Relaxed structures: Fm-3m Al(100) on Cmcm NaAlF4(010)

12 cells of Al(100) on 5 of NaAlF4(010), with [02-1] along [201]; the film is strained by +1.4% and −2.3% in the plane and +0.7% along its normal. The learned potential PET-MAD placed the film on the substrate, for up to three pairs of terminations. DFT then relaxed up to 6 Å on each side of the interface, with the rest of the substrate held and the rest of the film rigid, and the same atoms of each slab alone.

The interface (Al102F120Na30), relaxed in r2SCAN+rVV10:
252
Lattice="-7.2127 5.2148 0 -3.6063 -10.4296 0 0 0 46.08" pbc="T T F"
F -3.608 -10.393 6.512
F -3.607 -7.847 6.523
Na -9.018 -6.513 6.504
Na -5.412 -6.513 6.504
F -7.214 -5.179 6.512
F -3.608 -5.179 6.512
F -7.214 -2.632 6.523
F -3.607 -2.632 6.523
Na -9.018 -1.298 6.504
Na -5.412 -1.298 6.504
Na -1.806 -1.298 6.504
F -7.214 0.036 6.512
F -3.608 0.036 6.512
F -7.213 2.583 6.523
F -3.607 2.583 6.523
Al -3.607 -9.125 7.727
Al -7.213 -3.911 7.727
Al -3.607 -3.911 7.727
Al -7.213 1.304 7.727
Al -3.607 1.304 7.727
F -9.017 -3.913 7.822
F -5.41 -3.913 7.822
F -1.804 -3.913 7.822
F -5.41 1.302 7.822
F -1.804 1.302 7.822
F -3.609 -7.828 9.034
F -7.213 -5.219 9.026
F -3.607 -5.219 9.026
F -7.215 -2.613 9.034
F -3.609 -2.613 9.034
F -7.213 -0.004 9.026
F -3.607 -0.004 9.026
F -7.215 2.602 9.034
F -3.609 2.602 9.034
F -7.213 5.211 9.026
F -5.409 -6.518 10.236
F -9.016 -1.303 10.236
F -5.409 -1.303 10.236
F -1.803 -1.303 10.236
F -5.409 3.912 10.236
Al -7.212 -6.519 10.301
Al -3.606 -6.519 10.301
Al -7.212 -1.304 10.301
Al -3.606 -1.304 10.301
Al -7.212 3.911 10.301
F -7.213 -7.764 11.564
F -3.606 -7.764 11.564
F -7.213 -5.274 11.564
F -3.606 -5.274 11.564
F -7.213 -2.549 11.564
F -3.606 -2.549 11.564
F -7.213 -0.059 11.564
F -3.606 -0.059 11.564
F -7.213 2.666 11.564
F -7.213 5.156 11.564
Na -9.016 -3.911 11.917
Na -5.41 -3.911 11.917
Na -1.803 -3.911 11.917
Na -5.41 1.304 11.917
Na -1.803 1.304 11.917
Na -7.213 -6.518 13.532
Na -3.606 -6.518 13.532
Na -7.213 -1.304 13.532
Na -3.606 -1.304 13.532
Na -7.213 3.911 13.532
F -5.41 -7.881 13.886
F -9.016 -5.156 13.886
F -5.41 -5.156 13.886
F -1.803 -5.156 13.886
F -9.016 -2.666 13.886
F -5.41 -2.666 13.886
F -1.803 -2.666 13.886
F -5.41 0.059 13.886
F -1.803 0.059 13.886
F -5.41 2.549 13.886
Al -9.016 -3.911 15.15
Al -5.41 -3.911 15.15
Al -1.803 -3.911 15.15
Al -5.41 1.304 15.15
Al -1.803 1.304 15.15
F -3.606 -9.126 15.213
F -7.213 -3.911 15.213
F -3.606 -3.911 15.213
F -7.213 1.304 15.213
F -3.606 1.304 15.213
F -5.41 -7.822 16.416
F -9.016 -5.215 16.416
F -5.41 -5.215 16.416
F -1.803 -5.215 16.416
F -9.016 -2.607 16.416
F -5.41 -2.607 16.416
F -1.803 -2.607 16.416
F -5.41 0 16.416
F -1.803 0 16.416
F -5.41 2.607 16.416
F -7.213 -6.518 17.619
F -3.606 -6.518 17.619
F -7.213 -1.304 17.619
F -3.606 -1.304 17.619
F -7.213 3.911 17.619
Al -5.41 -6.518 17.683
Al -9.016 -1.304 17.683
Al -5.41 -1.304 17.683
Al -1.803 -1.304 17.683
Al -5.409 3.911 17.683
F -5.41 -7.764 18.947
F -9.016 -5.273 18.947
F -5.41 -5.273 18.947
F -9.016 -2.549 18.947
F -5.41 -2.549 18.947
F -1.803 -2.549 18.947
F -9.016 -0.059 18.947
F -5.41 -0.059 18.947
F -1.803 -0.059 18.947
F -5.41 2.666 18.947
Na -3.606 -9.126 19.3
Na -7.213 -3.911 19.3
Na -3.606 -3.911 19.3
Na -7.213 1.304 19.3
Na -3.606 1.304 19.3
Na -5.41 -6.518 20.915
Na -9.016 -1.304 20.915
Na -5.41 -1.304 20.915
Na -1.803 -1.304 20.915
Na -5.409 3.911 20.915
F -3.606 -10.371 21.268
F -3.606 -7.881 21.268
F -7.213 -5.156 21.268
F -3.606 -5.156 21.268
F -7.213 -2.666 21.268
F -3.606 -2.666 21.268
F -7.213 0.059 21.268
F -3.606 0.059 21.268
F -7.213 2.549 21.268
F -3.606 2.549 21.268
Al -3.612 -9.127 22.53
Al -7.209 -3.91 22.532
Al -3.606 -3.911 22.53
Al -7.217 1.303 22.532
Al -3.6 1.305 22.53
F -9.019 -3.897 22.619
F -5.405 -3.936 22.587
F -1.808 -3.889 22.579
F -5.407 1.294 22.624
F -1.803 1.301 22.559
F -7.17 -7.809 23.79
F -3.663 -7.829 23.808
F -7.214 -5.204 23.808
F -3.575 -5.221 23.798
F -7.165 -2.603 23.791
F -3.626 -2.599 23.796
F -7.265 -0.007 23.789
F -3.554 0.008 23.808
F -0.031 -0.013 23.791
F -7.224 2.594 23.812
F -5.411 -6.45 25.04
F -9.014 -1.407 24.992
F -1.802 -1.352 25.047
F -5.412 -1.208 24.983
F -5.409 3.898 24.954
Al -7.221 -6.516 25.097
Al -3.601 -6.52 25.1
Al -7.212 -1.304 25.091
Al -3.614 -1.302 25.1
Al -7.204 3.908 25.098
F -7.221 -7.8 26.287
F -3.64 -7.78 26.317
F -7.264 -5.261 26.326
F -3.54 -5.247 26.302
Na -9.01 -3.854 26.348
F -7.148 -2.576 26.297
F -3.67 -2.579 26.297
F -7.271 -0.029 26.292
F -3.587 -0.044 26.319
Na -1.803 1.294 26.296
F -7.171 2.655 26.331
F -7.187 5.194 26.286
Na -5.405 -3.989 26.365
Na -1.807 -3.838 26.362
Na -5.415 1.262 26.352
Al -7.175 -5.605 29.538
Al -7.179 3.065 29.536
Al -5.373 -9.091 29.647
Al -4.481 -6.483 29.555
Al -9.884 -4.757 29.6
Al -3.57 -3.876 29.593
Al -6.277 -2.996 29.599
Al -8.993 -2.144 29.59
Al -2.658 -1.269 29.559
Al -5.361 -0.397 29.59
Al -8.077 0.456 29.599
Al -4.47 2.217 29.594
Al -3.569 -8.218 31.597
Al -6.279 -7.341 31.594
Al -8.98 -6.485 31.589
Al -2.673 -5.614 31.593
Al -5.375 -4.749 31.592
Al -8.077 -3.881 31.592
Al -1.765 -3.005 31.592
Al -4.468 -2.139 31.593
Al -7.177 -1.269 31.594
Al -0.862 -0.412 31.595
Al -3.572 0.465 31.596
Al -6.276 1.343 31.591
Al -5.373 -9.092 33.624
Al -4.472 -6.484 33.624
Al -7.179 -5.614 33.623
Al -9.883 -4.744 33.624
Al -3.57 -3.877 33.623
Al -6.273 -3.008 33.624
Al -8.977 -2.139 33.625
Al -2.668 -1.27 33.624
Al -5.376 -0.4 33.625
Al -8.08 0.47 33.623
Al -4.47 2.205 33.624
Al -7.174 3.075 33.623
Al -3.57 -8.222 35.633
Al -6.275 -7.353 35.633
Al -8.979 -6.484 35.633
Al -2.668 -5.615 35.633
Al -5.373 -4.746 35.633
Al -8.078 -3.877 35.633
Al -1.767 -3.008 35.633
Al -4.472 -2.138 35.633
Al -7.176 -1.269 35.633
Al -0.865 -0.4 35.633
Al -3.57 0.469 35.633
Al -6.275 1.338 35.633
Al -5.374 -9.093 37.655
Al -4.473 -6.485 37.655
Al -7.178 -5.616 37.655
Al -9.882 -4.747 37.655
Al -3.571 -3.878 37.655
Al -6.276 -3.009 37.655
Al -8.981 -2.14 37.655
Al -2.67 -1.271 37.655
Al -5.374 -0.402 37.655
Al -8.079 0.468 37.655
Al -4.473 2.206 37.655
Al -7.178 3.075 37.655
Al -3.569 -8.225 39.693
Al -6.274 -7.356 39.693
Al -8.979 -6.486 39.693
Al -2.668 -5.617 39.693
Al -5.372 -4.748 39.693
Al -8.077 -3.879 39.693
Al -1.766 -3.01 39.693
Al -4.471 -2.141 39.693
Al -7.176 -1.272 39.693
Al -0.865 -0.402 39.693
Al -3.569 0.467 39.693
Al -6.274 1.336 39.693

The strained slab of Fm-3m Al(100) alone (Al72), relaxed in r2SCAN+rVV10:
72
Lattice="-7.2127 5.2148 0 -3.6063 -10.4296 0 0 0 24" pbc="T T F"
Al -5.371 -9.091 6.952
Al -4.47 -6.483 6.952
Al -7.175 -5.614 6.952
Al -9.879 -4.745 6.952
Al -3.568 -3.876 6.952
Al -6.273 -3.007 6.952
Al -8.978 -2.138 6.952
Al -2.667 -1.268 6.952
Al -5.371 -0.399 6.952
Al -8.076 0.47 6.952
Al -4.47 2.208 6.952
Al -7.175 3.077 6.952
Al -3.568 -8.221 8.969
Al -6.273 -7.352 8.969
Al -8.978 -6.483 8.969
Al -2.667 -5.614 8.969
Al -5.372 -4.745 8.969
Al -8.076 -3.876 8.969
Al -1.765 -3.007 8.969
Al -4.47 -2.137 8.969
Al -7.175 -1.268 8.969
Al -0.864 -0.399 8.969
Al -3.568 0.47 8.969
Al -6.273 1.339 8.969
Al -5.372 -9.091 10.999
Al -4.47 -6.483 10.999
Al -7.175 -5.614 10.999
Al -9.88 -4.745 10.999
Al -3.569 -3.876 10.999
Al -6.273 -3.006 10.999
Al -8.978 -2.137 10.999
Al -2.667 -1.268 10.999
Al -5.372 -0.399 10.999
Al -8.076 0.47 10.999
Al -4.47 2.208 10.999
Al -7.175 3.077 10.999
Al -3.568 -8.221 13.012
Al -6.273 -7.352 13.012
Al -8.978 -6.483 13.012
Al -2.667 -5.614 13.012
Al -5.372 -4.745 13.012
Al -8.076 -3.875 13.012
Al -1.765 -3.006 13.012
Al -4.47 -2.137 13.012
Al -7.175 -1.268 13.012
Al -0.864 -0.399 13.012
Al -3.569 0.47 13.012
Al -6.273 1.339 13.012
Al -5.373 -9.092 15.034
Al -4.471 -6.484 15.034
Al -7.176 -5.615 15.034
Al -9.881 -4.746 15.034
Al -3.57 -3.877 15.034
Al -6.274 -3.008 15.034
Al -8.979 -2.139 15.034
Al -2.668 -1.269 15.034
Al -5.373 -0.4 15.034
Al -8.078 0.469 15.034
Al -4.471 2.207 15.034
Al -7.176 3.076 15.034
Al -3.568 -8.223 17.072
Al -6.272 -7.354 17.072
Al -8.977 -6.485 17.072
Al -2.666 -5.616 17.072
Al -5.371 -4.747 17.072
Al -8.076 -3.878 17.072
Al -1.764 -3.009 17.072
Al -4.469 -2.139 17.072
Al -7.174 -1.27 17.072
Al -0.863 -0.401 17.072
Al -3.568 0.468 17.072
Al -6.272 1.337 17.072
